Relaxed point defects in HgCd2Te3 (Cc)

Each is one defect in a periodic cell, named by the atoms that it adds and removes. Nearby atoms may have rearranged, and its site needn't be the most stable one. Unless it was free, the lattice is the bulk crystal's, which may come from another functional.

One interstitial Te atom (Cd16Hg8Te25, charge -2), loosely relaxed in r2SCAN+rVV10:
49
Lattice="-6.6579 -6.9147 7.5303 -6.6579 6.9147 7.5303 -9.311 -6.9147 -7.5294" pbc="T T T"
Hg -10.664 -8.084 -3.817
Cd -10.686 -3.533 -3.597
Te -12.077 -5.836 -2.862
Te -7.987 -3.511 -2.797
Cd -12.165 -10.405 -0.035
Hg -12.198 -5.69 -0.033
Cd -8.16 -3.457 0.031
Cd -4.196 -1.148 0.043
Cd -11.92 -1.155 0.238
Cd -16.117 -3.536 0.348
Hg -16.08 -12.513 0.433
Te -9.513 -5.829 0.651
Te -13.405 -8.072 0.95
Te -1.494 -1.128 0.904
Te -5.48 -3.48 1.02
Te -13.393 -3.421 1.048
Te -9.318 -1.209 1.233
Cd -8.854 -6.259 3.452
Hg -13.372 -8.079 3.797
Cd -5.454 1.091 3.817
Cd -17.32 -5.703 3.898
Cd -13.066 -3.538 3.865
Cd -5.467 -3.466 3.866
Cd -13.027 1.221 3.881
Hg -9.811 -1.115 4.331
Te -10.344 -3.958 4.436
Te -14.603 -1.151 4.356
Te -10.331 1.688 4.479
Te -10.702 -8.083 4.747
Te -14.636 -5.735 4.739
Te -18.728 -3.417 4.683
Te -6.843 -1.17 4.738
Te -18.44 -8.063 4.951
Te -6.552 3.315 5.116
Te -6.576 -5.663 5.189
Te -11.637 -1.179 6.78
Cd -14.654 -1.17 7.155
Cd -10.623 -3.706 7.318
Hg -10.697 1.337 7.397
Cd -6.729 -1.14 7.528
Hg -14.899 -5.855 7.586
Te -16.136 -3.415 8.194
Te -12.147 -5.731 8.513
Te -19.984 -5.771 8.595
Te -8.134 1.059 8.633
Te -8.168 -3.308 8.667
Te -13.475 -1.036 9.759
Cd -15.441 -2.899 10.947
Hg -11.819 -1.158 11.99

One interstitial Te atom (Cd16Hg8Te25, charge -1, atomic moments summing to 0.6 μB), loosely relaxed in r2SCAN+rVV10:
49
Lattice="-6.6579 -6.9147 7.5303 -6.6579 6.9147 7.5303 -9.311 -6.9147 -7.5294" pbc="T T T"
Hg -10.723 -8.094 -3.821
Cd -10.662 -3.541 -3.605
Te -12.067 -5.825 -2.83
Te -7.97 -3.511 -2.782
Cd -12.146 -10.442 0.029
Hg -12.238 -5.679 -0.003
Cd -8.073 -3.469 0.037
Cd -4.165 -1.212 0.026
Cd -11.912 -1.152 0.226
Cd -16.108 -3.521 0.256
Hg -16.095 -12.562 0.371
Te -9.563 -5.743 0.772
Te -13.382 -8.087 0.944
Te -1.486 -1.154 0.911
Te -5.41 -3.545 1.01
Te -13.413 -3.392 1.052
Te -9.292 -1.219 1.178
Cd -8.982 -6.071 3.577
Hg -13.354 -8.096 3.772
Cd -5.425 1.041 3.793
Cd -17.329 -5.702 3.866
Cd -13.19 -3.502 3.879
Cd -5.435 -3.512 3.855
Cd -13.084 1.191 3.894
Hg -9.721 -1.105 4.171
Te -14.668 -1.13 4.434
Te -10.463 -3.779 4.542
Te -10.364 1.582 4.462
Te -10.669 -8.09 4.714
Te -14.641 -5.766 4.726
Te -18.714 -3.441 4.742
Te -6.808 -1.211 4.723
Te -18.412 -8.067 4.943
Te -6.543 3.322 5.003
Te -6.596 -5.721 5.134
Te -11.834 -1.197 7.047
Cd -15.012 -1.153 7.194
Hg -10.596 1.306 7.298
Cd -10.604 -3.651 7.423
Cd -6.704 -1.152 7.514
Hg -14.78 -5.891 7.555
Te -16.1 -3.499 8.293
Te -12.081 -5.776 8.496
Te -20.007 -5.805 8.605
Te -8.087 1.065 8.594
Te -8.111 -3.327 8.66
Te -13.373 -0.757 9.676
Cd -15.379 -2.806 10.936
Hg -11.75 -1.217 11.87

One interstitial Hg atom (Cd16Hg9Te24, charge +2), relaxed in r2SCAN+rVV10:
49
Lattice="-6.6579 -6.9147 7.5303 -6.6579 6.9147 7.5303 -9.311 -6.9147 -7.5294" pbc="T T T"
Hg -10.645 -8.125 -3.711
Te -11.917 -5.755 -2.876
Te -7.974 -3.481 -2.854
Hg -12.391 -5.769 -0.142
Cd -8.009 -3.4 -0.059
Cd -3.914 -0.975 -0.069
Cd -15.912 -8.046 -0.017
Cd -15.932 -3.475 -0.007
Cd -11.936 -1.166 -0.023
Hg -15.956 -12.68 0.433
Te -9.396 -5.769 0.88
Te -5.271 -3.379 0.907
Te -13.289 -8.111 1
Te -13.293 -3.406 0.973
Te -9.309 -1.16 0.969
Te -1.324 -1.211 0.959
Hg -6.7 -5.77 1.91
Cd -13.323 1.148 3.722
Cd -17.287 -10.334 3.765
Cd -17.287 -5.756 3.755
Cd -9.391 -5.773 3.796
Cd -13.301 -3.464 3.799
Cd -5.314 -3.387 3.813
Hg -9.322 -1.102 3.799
Cd -5.27 1.135 3.767
Cd -9.315 3.433 3.76
Hg -13.347 -8.044 3.859
Te -10.644 -8.102 4.682
Te -18.591 -8.047 4.702
Te -14.645 -5.736 4.709
Te -18.634 -3.492 4.701
Te -10.634 -3.434 4.677
Te -14.619 -1.147 4.668
Te -6.653 -1.117 4.708
Te -10.682 1.17 4.69
Te -6.672 3.384 4.714
Te -6.651 -5.758 4.801
Hg -14.734 -5.766 7.515
Cd -10.588 -3.627 7.458
Cd -18.6 -3.427 7.504
Cd -14.646 -1.211 7.46
Hg -10.545 1.129 7.483
Te -19.885 -5.756 8.437
Te -12.042 -5.762 8.484
Te -15.968 -3.444 8.482
Te -7.986 -3.394 8.468
Te -11.926 -1.238 8.473
Te -7.936 1.148 8.479
Hg -11.951 -1.264 11.45

One interstitial Hg atom (Cd16Hg9Te24, charge +1, atomic moments summing to 0.6 μB), relaxed in r2SCAN+rVV10:
49
Lattice="-6.6579 -6.9147 7.5303 -6.6579 6.9147 7.5303 -9.311 -6.9147 -7.5294" pbc="T T T"
Hg -10.664 -8.109 -3.7
Te -11.966 -5.755 -2.873
Te -7.976 -3.484 -2.825
Hg -12.291 -5.769 -0.084
Cd -3.89 -0.978 -0.078
Cd -11.952 -10.345 -0.007
Cd -7.976 -3.455 -0.016
Cd -11.94 -1.17 -0.006
Hg -15.913 -12.68 0.315
Te -9.515 -5.766 0.827
Te -5.216 -3.32 0.88
Te -13.334 -8.118 0.983
Te -13.335 -3.402 0.962
Te -9.297 -1.182 0.957
Te -1.307 -1.185 0.982
Hg -6.73 -5.761 1.916
Cd -17.285 -5.763 3.748
Cd -9.339 -5.77 3.733
Cd -5.307 1.134 3.743
Cd -17.299 -10.347 3.789
Hg -13.342 -8.058 3.836
Cd -13.3 -3.45 3.784
Cd -5.322 -3.446 3.78
Hg -9.323 -1.114 3.791
Cd -13.301 1.146 3.767
Cd -9.314 3.444 3.754
Te -10.63 -8.073 4.659
Te -18.607 -8.046 4.713
Te -14.636 -5.737 4.701
Te -18.638 -3.5 4.711
Te -10.623 -3.461 4.658
Te -14.625 -1.145 4.697
Te -6.645 -1.15 4.692
Te -10.651 1.17 4.713
Te -6.665 3.411 4.701
Te -6.656 -5.754 4.91
Hg -14.739 -5.766 7.518
Cd -10.566 -3.62 7.455
Cd -14.621 -1.154 7.504
Cd -6.644 -1.152 7.502
Hg -10.597 1.135 7.532
Cd -6.658 3.455 7.514
Te -11.878 -1.287 8.448
Te -19.853 -5.762 8.49
Te -12.046 -5.764 8.46
Te -15.962 -3.424 8.472
Te -7.972 -3.422 8.497
Te -7.947 1.146 8.468
Hg -11.98 -1.194 11.409

Hg in place of one Te atom (Cd16Hg9Te23, charge -2), loosely relaxed in r2SCAN+rVV10:
48
Lattice="-6.6579 -6.9147 7.5303 -6.6579 6.9147 7.5303 -9.311 -6.9147 -7.5294" pbc="T T T"
Cd -10.456 -3.568 -3.649
Hg -10.564 -7.806 -3.526
Te -7.759 -3.149 -2.933
Te -11.903 -5.657 -2.427
Cd -8.069 -3.629 -0.146
Cd -11.857 -1.335 -0.071
Hg -15.959 -12.546 0.094
Cd -15.907 -3.326 0.129
Cd -3.927 -1.092 0.176
Hg -13.645 -6.33 0.391
Hg -13.726 -9.267 0.719
Te -9.63 -5.72 0.898
Te -9.212 -1.163 0.857
Te -13.235 -3.509 1.006
Te -5.412 -3.381 0.981
Te -13.264 0.84 1.013
Te -1.267 -1.046 1.138
Hg -12.3 -7.608 2.673
Cd -9.147 -5.766 3.658
Hg -9.456 -1.169 3.657
Cd -17.101 -5.767 3.782
Cd -13.367 -3.493 3.836
Cd -5.189 -3.393 3.818
Cd -5.062 1.192 3.788
Cd -13.345 1.299 3.853
Cd -9.231 3.486 3.922
Te -6.668 -1.076 4.503
Te -18.521 -8.079 4.654
Te -14.444 -5.953 4.674
Te -10.612 -3.507 4.698
Te -18.463 -3.43 4.693
Te -10.627 1.167 4.735
Te -6.535 -5.679 4.765
Te -14.514 -1.104 4.829
Te -6.539 3.419 4.812
Te -10.37 -8.006 4.927
Cd -6.676 -0.875 7.286
Hg -14.663 -5.651 7.446
Cd -18.385 -4.01 7.45
Cd -10.549 -3.402 7.518
Hg -10.794 1.212 7.596
Cd -14.698 -0.945 7.651
Te -11.939 -5.652 8.504
Te -7.904 -3.259 8.52
Te -12.001 -1.163 8.531
Te -8.094 1.284 8.482
Te -15.925 -3.373 8.598
Hg -11.936 -1.143 11.404

Hg in place of one Te atom (Cd16Hg9Te23, charge -4), relaxed in r2SCAN+rVV10:
48
Lattice="-6.6579 -6.9147 7.5303 -6.6579 6.9147 7.5303 -9.311 -6.9147 -7.5294" pbc="T T T"
Hg -10.674 -8.007 -3.629
Te -7.775 -3.32 -2.764
Te -11.797 -5.631 -2.711
Cd -15.098 -8.587 -0.249
Hg -13.414 -6.32 -0.056
Cd -12.704 -9.996 0.018
Cd -7.967 -3.574 0.019
Cd -11.935 -1.152 0.037
Cd -15.888 -3.563 0.115
Cd -3.896 -1.104 0.059
Hg -15.937 -12.693 0.169
Te -5.269 -3.433 0.935
Te -9.22 -1.133 0.872
Te -9.443 -5.71 0.975
Te -13.195 -3.463 0.959
Te -1.247 -1.227 1.026
Hg -11.802 -7.921 1.835
Hg -14.705 -7.977 2.532
Cd -17.057 -10.373 3.705
Cd -17.085 -5.755 3.682
Hg -9.379 -1.128 3.687
Cd -9.189 -5.823 3.782
Cd -13.349 -3.481 3.777
Cd -5.183 -3.431 3.757
Cd -5.106 1.146 3.812
Cd -13.34 1.193 3.844
Te -6.637 -1.138 4.567
Te -18.495 -8.06 4.695
Te -18.5 -3.534 4.735
Te -10.607 -3.478 4.693
Te -10.61 1.195 4.725
Te -10.664 -8.005 4.803
Te -14.462 -5.852 4.795
Te -6.528 -5.73 4.78
Te -14.587 -1.153 4.817
Te -6.588 3.411 4.759
Cd -10.632 -3.445 7.53
Hg -14.682 -5.527 7.562
Hg -10.489 1.195 7.624
Cd -14.732 -1.104 7.687
Te -7.952 -3.379 8.377
Te -7.831 0.913 8.359
Te -19.872 -5.759 8.527
Te -11.938 -5.729 8.518
Te -16.184 -3.404 8.513
Te -11.978 -1.136 8.486
Cd -15.947 -3.342 11.349
Hg -11.902 -1.174 11.354

Hg in place of one Te atom (Cd16Hg9Te23, charge -1, atomic moments summing to 0.6 μB), relaxed in r2SCAN+rVV10:
48
Lattice="-6.6579 -6.9147 7.5303 -6.6579 6.9147 7.5303 -9.311 -6.9147 -7.5294" pbc="T T T"
Hg -10.65 -7.79 -3.67
Cd -10.556 -3.569 -3.7
Te -7.861 -3.303 -2.843
Te -11.942 -5.672 -2.468
Hg -15.962 -12.591 0.029
Cd -8.007 -3.618 -0.01
Cd -11.831 -1.303 -0.049
Cd -3.95 -1.1 0.021
Cd -15.841 -3.334 0.069
Hg -13.491 -6.443 0.774
Te -9.6 -5.746 0.863
Te -13.182 -3.529 0.935
Te -5.308 -3.413 0.92
Te -9.172 -1.164 0.896
Te -1.292 -1.082 1.003
Hg -13.687 -9.418 1.132
Hg -13.074 -7.793 3.474
Cd -9.183 -5.709 3.616
Cd -17.203 -5.742 3.735
Cd -13.287 -3.349 3.739
Hg -9.312 -1.139 3.728
Cd -5.236 -3.423 3.756
Cd -13.283 1.249 3.802
Cd -5.099 1.251 3.766
Te -18.522 -3.401 4.639
Te -6.564 -1.068 4.574
Te -18.511 -8.066 4.656
Te -10.494 -7.974 4.73
Te -6.57 -5.701 4.712
Te -10.583 -3.455 4.685
Te -14.587 -1.07 4.745
Te -10.586 1.191 4.695
Te -6.585 3.473 4.744
Te -14.569 -5.672 4.753
Cd -18.387 -3.951 7.365
Cd -6.521 -0.956 7.364
Cd -10.53 -3.365 7.501
Hg -14.58 -5.691 7.596
Cd -14.651 -0.946 7.576
Hg -10.654 1.182 7.551
Te -7.955 1.242 8.434
Te -19.907 -6.027 8.491
Te -11.86 -5.657 8.468
Te -15.908 -3.358 8.502
Te -7.852 -3.285 8.488
Te -11.954 -1.133 8.488
Cd -15.914 -3.406 11.342
Hg -11.909 -1.129 11.354

Hg in place of one Te atom (Cd16Hg9Te23, charge -3, atomic moments summing to 0.6 μB), relaxed in r2SCAN+rVV10:
48
Lattice="-6.6579 -6.9147 7.5303 -6.6579 6.9147 7.5303 -9.311 -6.9147 -7.5294" pbc="T T T"
Cd -10.503 -3.485 -3.75
Hg -10.673 -8.03 -3.653
Te -11.868 -5.697 -2.711
Te -7.857 -3.422 -2.725
Cd -3.865 -1.132 -0.079
Cd -15.585 -8.096 0.003
Hg -13.422 -6.268 -0.038
Cd -13.002 -9.813 0.138
Cd -15.84 -3.492 0.081
Cd -7.901 -3.459 0.089
Cd -11.92 -1.084 0.06
Hg -15.907 -12.678 0.179
Te -13.159 -3.426 0.938
Te -9.213 -1.093 0.927
Te -9.293 -5.703 0.964
Te -5.206 -3.413 0.964
Te -1.257 -1.202 1.004
Hg -11.496 -7.849 1.511
Hg -14.318 -8.362 2.539
Cd -13.366 -3.549 3.75
Cd -9.196 -5.841 3.784
Cd -17.172 -5.689 3.841
Cd -5.19 -3.452 3.789
Hg -9.36 -1.164 3.763
Cd -13.327 1.141 3.834
Cd -5.161 1.105 3.768
Te -14.469 -5.996 4.61
Te -10.707 -8.064 4.663
Te -18.52 -8.05 4.729
Te -10.631 -3.516 4.691
Te -6.633 -1.169 4.669
Te -10.595 1.2 4.706
Te -6.583 3.389 4.741
Te -6.546 -5.736 4.8
Te -14.588 -1.203 4.778
Te -18.574 -3.444 4.917
Hg -14.582 -5.614 7.425
Cd -10.62 -3.472 7.524
Cd -14.663 -1.15 7.649
Hg -10.581 1.143 7.566
Te -16.068 -3.486 8.416
Te -7.964 -3.391 8.442
Te -11.901 -5.794 8.467
Te -19.855 -5.656 8.528
Te -11.94 -1.172 8.507
Te -7.918 1.094 8.495
Cd -15.898 -3.373 11.242
Hg -11.92 -1.169 11.383

Cd in place of one Te atom (Cd17Hg8Te23, charge +4), relaxed in r2SCAN+rVV10:
48
Lattice="-6.6579 -6.9147 7.5303 -6.6579 6.9147 7.5303 -9.311 -6.9147 -7.5294" pbc="T T T"
Hg -10.595 -8.119 -3.809
Te -11.986 -5.803 -3.007
Te -8.056 -3.599 -2.817
Hg -11.882 -5.121 -0.391
Cd -7.989 -3.289 -0.024
Cd -12.16 -1.104 0.012
Cd -4.037 -1.149 0.381
Te -9.386 -5.753 0.896
Te -5.39 -3.496 0.934
Te -1.331 -1.144 0.907
Te -13.433 -3.407 1.022
Te -9.495 -1.184 0.994
Cd -10.396 -8.11 2.033
Cd -17.399 -5.809 3.738
Cd -13.238 1.114 3.746
Cd -17.364 -10.324 3.75
Cd -9.311 -5.623 3.842
Cd -5.388 -3.535 3.752
Cd -13.219 -3.438 3.833
Hg -9.215 -1.112 3.815
Cd -5.39 1.232 3.751
Cd -9.297 3.321 3.896
Hg -13.475 -8.097 4.462
Te -18.67 -3.447 4.6
Te -14.629 -1.153 4.623
Te -6.552 -1.149 4.637
Te -18.648 -8.072 4.747
Te -6.672 -5.814 4.657
Te -14.718 -5.667 4.669
Te -10.616 -3.379 4.734
Te -10.656 1.098 4.746
Te -6.652 3.51 4.682
Te -10.663 -8.058 4.807
Cd -18.376 -4.043 7.246
Cd -7.263 -1.116 7.277
Hg -14.57 -6.139 7.43
Hg -6.805 -5.735 7.428
Cd -14.536 -1.119 7.376
Cd -10.658 -3.439 7.534
Cd -6.723 3.476 7.457
Hg -10.682 1.133 7.567
Te -20.118 -5.726 8.488
Te -12.032 -5.701 8.463
Te -15.913 -3.49 8.455
Te -8.011 -3.456 8.484
Te -11.989 -1.161 8.468
Te -8.011 1.22 8.477
Hg -11.945 -1.149 11.264

Cd in place of one Te atom (Cd17Hg8Te23, charge -2), loosely relaxed in r2SCAN+rVV10:
48
Lattice="-6.6579 -6.9147 7.5303 -6.6579 6.9147 7.5303 -9.311 -6.9147 -7.5294" pbc="T T T"
Cd -10.493 -3.587 -3.68
Hg -10.595 -7.824 -3.562
Te -7.796 -3.196 -2.917
Te -11.913 -5.676 -2.435
Cd -8.066 -3.649 -0.112
Cd -11.859 -1.359 -0.084
Hg -15.916 -12.59 0.081
Cd -15.909 -3.36 0.119
Cd -3.936 -1.084 0.173
Hg -13.575 -6.369 0.471
Te -9.21 -1.177 0.847
Te -9.64 -5.747 0.891
Te -5.389 -3.402 0.94
Te -13.241 -3.535 1.007
Te -13.222 0.852 0.975
Cd -13.78 -9.18 1.096
Te -1.266 -1.064 1.108
Hg -12.446 -7.6 2.948
Cd -9.134 -5.731 3.639
Hg -9.461 -1.15 3.645
Cd -17.108 -5.787 3.75
Cd -13.367 -3.475 3.836
Cd -5.182 -3.403 3.776
Cd -5.061 1.205 3.775
Cd -13.335 1.278 3.81
Cd -9.237 3.499 3.872
Te -6.661 -1.079 4.439
Te -18.524 -8.093 4.638
Te -18.467 -3.451 4.646
Te -14.478 -5.9 4.734
Te -6.527 -5.678 4.747
Te -10.609 -3.492 4.69
Te -10.625 1.185 4.721
Te -14.535 -1.094 4.812
Te -6.552 3.423 4.793
Te -10.31 -7.977 4.927
Cd -6.546 -0.913 7.201
Hg -14.669 -5.633 7.526
Cd -18.566 -3.778 7.45
Cd -10.51 -3.388 7.511
Cd -14.693 -0.972 7.639
Hg -10.734 1.191 7.587
Te -8.036 1.207 8.441
Te -11.915 -5.628 8.491
Te -7.84 -3.27 8.49
Te -11.988 -1.166 8.515
Te -15.987 -3.362 8.563
Hg -11.938 -1.147 11.386

Cd in place of one Te atom (Cd17Hg8Te23, charge -4), relaxed in r2SCAN+rVV10:
48
Lattice="-6.6579 -6.9147 7.5303 -6.6579 6.9147 7.5303 -9.311 -6.9147 -7.5294" pbc="T T T"
Hg -10.671 -8.05 -3.662
Te -11.801 -5.682 -2.715
Te -7.817 -3.361 -2.738
Cd -15.487 -8.329 -0.159
Hg -13.266 -6.511 -0.013
Cd -12.95 -9.661 0.083
Cd -15.828 -3.577 0.088
Cd -7.999 -3.522 0.051
Cd -12.059 -1.119 0.111
Cd -3.879 -1.135 0.058
Hg -15.872 -12.693 0.193
Te -13.143 -3.566 0.897
Te -5.281 -3.432 0.948
Te -9.288 -1.109 0.851
Te -9.39 -5.757 0.988
Cd -11.618 -7.875 1.913
Hg -14.484 -8.063 2.536
Cd -17.107 -10.373 3.747
Cd -17.112 -5.731 3.748
Cd -13.358 -3.524 3.712
Hg -9.4 -1.131 3.661
Cd -9.134 -5.796 3.802
Cd -5.156 -3.429 3.78
Cd -5.103 1.119 3.802
Cd -13.358 1.192 3.781
Te -6.667 -1.149 4.541
Te -18.5 -8.051 4.737
Te -10.62 -3.492 4.675
Te -10.623 1.199 4.703
Te -6.554 3.4 4.739
Te -10.605 -8.028 4.765
Te -14.467 -5.88 4.774
Te -6.493 -5.733 4.795
Te -18.512 -3.51 4.825
Te -14.566 -1.175 4.763
Hg -14.68 -5.518 7.539
Cd -10.662 -3.488 7.511
Cd -14.689 -1.152 7.64
Hg -10.521 1.194 7.582
Te -8.004 -3.439 8.414
Te -7.861 0.962 8.403
Te -11.939 -5.785 8.503
Te -19.826 -5.589 8.476
Te -16.198 -3.396 8.494
Te -11.957 -1.154 8.472
Te -7.867 5.672 8.517
Cd -15.887 -3.388 11.306
Hg -11.87 -1.169 11.338

Cd in place of one Te atom (Cd17Hg8Te23, charge -1, atomic moments summing to 0.6 μB), relaxed in r2SCAN+rVV10:
48
Lattice="-6.6579 -6.9147 7.5303 -6.6579 6.9147 7.5303 -9.311 -6.9147 -7.5294" pbc="T T T"
Hg -10.648 -7.804 -3.667
Cd -10.565 -3.562 -3.703
Te -7.87 -3.357 -2.816
Te -11.936 -5.674 -2.474
Hg -15.919 -12.624 0.023
Cd -8.017 -3.632 0.029
Cd -11.84 -1.311 -0.044
Cd -3.945 -1.095 0.025
Cd -15.84 -3.336 0.062
Hg -13.557 -6.46 0.801
Te -9.601 -5.775 0.861
Te -13.179 -3.564 0.926
Te -5.311 -3.405 0.92
Te -9.173 -1.162 0.88
Te -1.286 -1.084 1.001
Cd -13.809 -9.35 1.267
Hg -13.06 -7.86 3.542
Cd -9.175 -5.708 3.612
Cd -17.194 -5.741 3.737
Cd -13.273 -3.365 3.733
Hg -9.318 -1.129 3.708
Cd -5.083 1.256 3.747
Cd -5.208 -3.426 3.756
Cd -13.278 1.213 3.783
Te -6.56 -1.064 4.535
Te -18.507 -8.064 4.656
Te -10.47 -7.979 4.736
Te -14.549 -5.696 4.736
Te -6.561 -5.699 4.704
Te -10.566 -3.452 4.68
Te -18.507 -3.406 4.65
Te -14.581 -1.092 4.743
Te -10.583 1.195 4.69
Te -6.577 3.47 4.736
Cd -6.563 -0.915 7.309
Cd -18.509 -3.741 7.432
Cd -10.491 -3.36 7.496
Hg -10.679 1.187 7.541
Hg -14.578 -5.681 7.585
Cd -14.642 -0.974 7.58
Te -11.846 -5.64 8.45
Te -7.982 1.257 8.429
Te -19.872 -5.999 8.474
Te -15.924 -3.371 8.481
Te -7.79 -3.285 8.479
Te -11.938 -1.145 8.481
Cd -15.9 -3.411 11.315
Hg -11.903 -1.13 11.348

Cd in place of one Te atom (Cd17Hg8Te23, charge -3, atomic moments summing to 0.5 μB), relaxed in r2SCAN+rVV10:
48
Lattice="-6.6579 -6.9147 7.5303 -6.6579 6.9147 7.5303 -9.311 -6.9147 -7.5294" pbc="T T T"
Hg -10.683 -8.001 -3.676
Te -11.842 -5.667 -2.702
Te -7.854 -3.421 -2.725
Hg -13.27 -6.463 0.027
Cd -3.919 -1.175 -0.035
Cd -15.703 -7.958 0.055
Cd -15.817 -3.464 0.071
Cd -8.034 -3.487 0.069
Cd -11.998 -1.106 0.068
Hg -15.919 -12.657 0.171
Cd -12.851 -9.738 0.199
Te -13.14 -3.521 0.89
Te -9.275 -1.103 0.934
Te -9.33 -5.811 0.982
Te -5.325 -3.414 0.981
Te -1.274 -1.19 0.976
Cd -11.427 -7.885 1.726
Hg -14.342 -8.346 2.498
Cd -17.142 -10.387 3.736
Cd -13.368 -3.545 3.701
Cd -9.157 -5.822 3.809
Cd -5.188 -3.428 3.814
Hg -9.314 -1.16 3.786
Cd -5.125 1.124 3.772
Cd -13.343 1.152 3.788
Cd -17.175 -5.66 3.861
Te -14.465 -5.988 4.601
Te -10.652 -8.081 4.66
Te -18.498 -8.042 4.729
Te -10.631 -3.516 4.668
Te -14.583 -1.204 4.743
Te -6.611 -1.133 4.706
Te -10.609 1.197 4.69
Te -6.551 3.406 4.734
Te -6.515 -5.738 4.793
Te -18.568 -3.414 4.918
Hg -14.608 -5.665 7.397
Cd -10.627 -3.511 7.5
Hg -10.652 1.194 7.539
Cd -14.616 -1.207 7.612
Te -16.069 -3.495 8.421
Te -7.974 -3.373 8.406
Te -11.924 -5.812 8.472
Te -19.864 -5.626 8.488
Te -11.914 -1.181 8.486
Te -7.996 1.201 8.509
Cd -15.854 -3.418 11.239
Hg -11.877 -1.16 11.357

One interstitial Cd atom (Cd33Hg16Te48, charge +2), relaxed in r2SCAN+rVV10:
97
Lattice="-7.9844 -13.8294 0.0004 -7.9844 13.8294 0.0004 5.3313 0 -15.0601" pbc="T T T"
Cd -2.623 -8.03 -15.048
Hg -6.627 -5.772 -15.035
Hg 1.356 -5.752 -15.037
Cd -2.644 -3.458 -15.036
Cd -6.634 -1.193 -15.035
Cd 1.307 -1.145 -15.045
Hg -2.661 1.158 -15.031
Cd -6.624 3.507 -15.042
Cd 1.319 3.452 -15.045
Cd -2.657 5.771 -15.04
Cd -2.616 10.342 -15.044
Hg -2.654 -12.68 -14.593
Te -4.005 -10.31 -14.102
Te 0.016 -8.053 -14.101
Te -3.973 -5.755 -14.097
Te -7.967 -3.464 -14.091
Te 0.01 -3.451 -14.103
Te -3.98 -1.157 -14.113
Te 3.973 -1.212 -14.107
Te -7.908 1.16 -14.12
Te 0.008 1.155 -14.108
Te -3.979 3.47 -14.097
Te 0.007 5.76 -14.123
Te -3.974 8.072 -14.098
Cd -3.952 -10.352 -11.281
Cd -3.984 -5.768 -11.291
Cd 0.006 -3.474 -11.297
Cd -7.972 -3.447 -11.279
Hg -3.976 -1.217 -11.303
Cd -7.937 1.158 -11.301
Cd -0.006 1.15 -11.302
Cd -3.974 3.507 -11.288
Hg -7.978 5.766 -11.283
Hg -0.005 5.798 -11.314
Cd -3.987 8.077 -11.291
Hg -3.94 12.653 -11.271
Te -5.324 -8.072 -10.363
Te -1.328 -5.761 -10.355
Te -1.314 -1.158 -10.376
Te -5.266 1.151 -10.395
Te 2.674 1.154 -10.421
Te -1.314 3.463 -10.378
Te -1.33 8.089 -10.357
Te -5.323 -3.48 -10.336
Te -9.275 -1.133 -10.339
Te -9.289 3.443 -10.346
Te -5.315 5.782 -10.344
Te -5.326 10.376 -10.348
Hg -5.746 1.156 -7.67
Hg -5.138 -12.699 -7.645
Cd -5.245 -7.903 -7.581
Hg -9.316 -5.753 -7.553
Hg -1.327 -5.776 -7.553
Cd -1.365 -1.227 -7.595
Cd -1.367 3.536 -7.594
Cd -5.239 10.229 -7.565
Cd -5.291 -3.477 -7.537
Cd -9.284 -1.168 -7.531
Cd -9.293 3.487 -7.538
Cd -5.299 5.798 -7.547
Te -6.615 -10.35 -6.594
Te -2.648 -8.071 -6.559
Te -6.666 -5.734 -6.555
Te -2.655 -3.477 -6.565
Te -10.626 -3.441 -6.557
Te 1.36 -1.174 -6.581
Te -10.559 1.159 -6.555
Te -2.718 1.155 -6.612
Te -2.662 5.788 -6.565
Te -6.665 8.058 -6.554
Te -6.644 -1.204 -6.535
Te -6.65 3.523 -6.544
Cd -0.036 1.151 -5.578
Cd -2.679 -3.47 -3.756
Cd -6.604 -10.285 -3.682
Cd -6.642 -5.744 -3.741
Cd -10.626 -3.475 -3.742
Hg -6.668 -1.139 -3.691
Cd -10.631 1.171 -3.743
Cd -2.753 1.158 -3.699
Cd -6.655 3.457 -3.722
Hg -10.625 5.795 -3.73
Hg -2.67 5.799 -3.743
Cd -6.641 8.05 -3.741
Hg -6.588 12.582 -3.597
Te -7.994 -8.031 -2.799
Te -3.995 -5.753 -2.8
Te -7.982 -3.461 -2.794
Te -3.992 -1.172 -2.799
Te -11.912 -1.146 -2.79
Te -7.985 1.166 -2.796
Te -11.944 3.467 -2.795
Te -3.998 3.486 -2.8
Te -7.97 5.764 -2.794
Te -3.996 8.087 -2.798
Te -8.015 10.329 -2.798
Te -0.001 1.172 -2.721
